Relaxed crystal structures

(S8)3(AsI3) (R3m), relaxed in r2SCAN+D4:
{"group": "R3m", "cell": {"a": 24.847, "c": 4.367}, "sites": [["As", "3a", 0, 0, 0], ["S", "9b", 0.0924, 0.9076, 0.0879], ["S", "9b", 0.2016, 0.7984, 0.1381], ["S", "18c", 0.0398, 0.2142, 0.3204], ["S", "18c", 0.0389, 0.424, 0.7859], ["S", "18c", 0.1179, 0.3691, 0.3607], ["I", "9b", 0.2799, 0.7201, 0.3928]]}

SbS24I3 (R3m), relaxed in r2SCAN+D4:
{"group": "R3m", "cell": {"a": 24.983, "c": 4.384}, "sites": [["Sb", "3a", 0, 0, 0.041], ["S", "9b", 0.0919, 0.9081, 0.0751], ["S", "9b", 0.2003, 0.7997, 0.1042], ["S", "18c", 0.0398, 0.2138, 0.3033], ["S", "18c", 0.0406, 0.4252, 0.762], ["S", "18c", 0.1177, 0.3679, 0.3291], ["I", "9b", 0.278, 0.722, 0.3878]]}

P2S2I4 (C2/m), relaxed in r2SCAN+D4:
{"group": "C2/m", "cell": {"a": 8.559, "b": 10.403, "c": 7.112, "beta": 86.47}, "sites": [["P", "4i", 0.0037, 0, 0.1618], ["S", "4i", 0.2127, 0, 0.2509], ["I", "8j", 0.848, 0.191, 0.2405]]}

S4I (P2/c), relaxed in r2SCAN+D4:
{"group": "P2/c", "cell": {"a": 8.82, "b": 4.365, "c": 16.171, "beta": 81.36}, "sites": [["S", "4g", 0.1596, 0.4487, 0.3546], ["S", "4g", 0.9567, 0.2291, 0.3998], ["S", "4g", 0.7837, 0.4553, 0.3535], ["S", "4g", 0.7314, 0.2276, 0.2508], ["I", "4g", 0.3912, 0.1151, 0.4563]]}

S3I (C2/m), relaxed in r2SCAN+D4:
{"group": "C2/m", "cell": {"a": 11.516, "b": 10.122, "c": 4.465, "beta": 85.12}, "sites": [["S", "4i", 0.1588, 0, 0.0684], ["S", "8j", 0.0812, 0.1614, 0.8823], ["I", "4i", 0.3915, 0, 0.654]]}

S2I (Pban), relaxed in r2SCAN+D4:
{"group": "Pban", "origin": 1, "cell": {"a": 20.373, "b": 8.143, "c": 5.856}, "sites": [["S", "8m", 0.1072, 0.1126, 0.0827], ["S", "8m", 0.0437, 0.2667, 0.913], ["I", "8m", 0.2105, 0.2218, 0.6823]]}

S2Br (Pban), relaxed in r2SCAN+D4:
{"group": "Pban", "origin": 1, "cell": {"a": 19.498, "b": 7.995, "c": 5.236}, "sites": [["S", "8m", 0.1124, 0.1157, 0.0889], ["S", "8m", 0.0451, 0.2697, 0.8992], ["Br", "8m", 0.2137, 0.2186, 0.6734]]}

(Se2S6)(I2) (P2/c), relaxed in r2SCAN+D4:
{"group": "P2/c", "cell": {"a": 8.934, "b": 4.399, "c": 16.457, "beta": 81.59}, "sites": [["S", "4g", 0.1577, 0.4485, 0.3617], ["S", "4g", 0.9561, 0.2333, 0.4021], ["Se", "4g", 0.7758, 0.4785, 0.3509], ["S", "4g", 0.7318, 0.2304, 0.2408], ["I", "4g", 0.3883, 0.1146, 0.4596]]}

S4I (C2/c), relaxed in r2SCAN+D4:
{"group": "C2/c", "cell": {"a": 16.883, "b": 4.434, "c": 17.154, "beta": 76.11}, "sites": [["S", "8f", 0.0857, 0.8463, 0.3324], ["S", "8f", 0.9831, 0.612, 0.3916], ["S", "8f", 0.8849, 0.8219, 0.3647], ["S", "8f", 0.8552, 0.6121, 0.2689], ["I", "8f", 0.1988, 0.7586, 0.4486]]}

S4I (P21/m), relaxed in r2SCAN+D4:
{"group": "P2_1/m", "cell": {"a": 8.736, "b": 16.16, "c": 4.366, "beta": 85.43}, "sites": [["S", "2e", 0.694, 0.25, 0.225], ["S", "4f", 0.6061, 0.1473, 0.4563], ["S", "4f", 0.4201, 0.1014, 0.2453], ["S", "4f", 0.2253, 0.1469, 0.4773], ["S", "2e", 0.1532, 0.25, 0.2543], ["I", "4f", 0.8755, 0.0446, 0.1169]]}

S4I (P21), relaxed in r2SCAN+D4:
{"group": "P2_1", "cell": {"a": 8.477, "b": 4.337, "c": 17.205, "beta": 85.91}, "sites": [["I", "2a", 0.1416, -0.2493, 0.0402], ["I", "2a", 0.3825, 0.5, 0.1182], ["S", "2a", 0.6139, 0.1732, 0.2227], ["S", "2a", 0.8186, 0.4027, 0.185], ["S", "2a", 0.5071, 0.3919, 0.3197], ["S", "2a", 1.0041, 0.1764, 0.2286], ["S", "2a", 0.5668, 0.1573, 0.4164], ["S", "2a", 0.0619, 0.3939, 0.3288], ["S", "2a", 0.7551, 0.3723, 0.4632], ["S", "2a", 0.9594, 1.154, 0.4218]]}
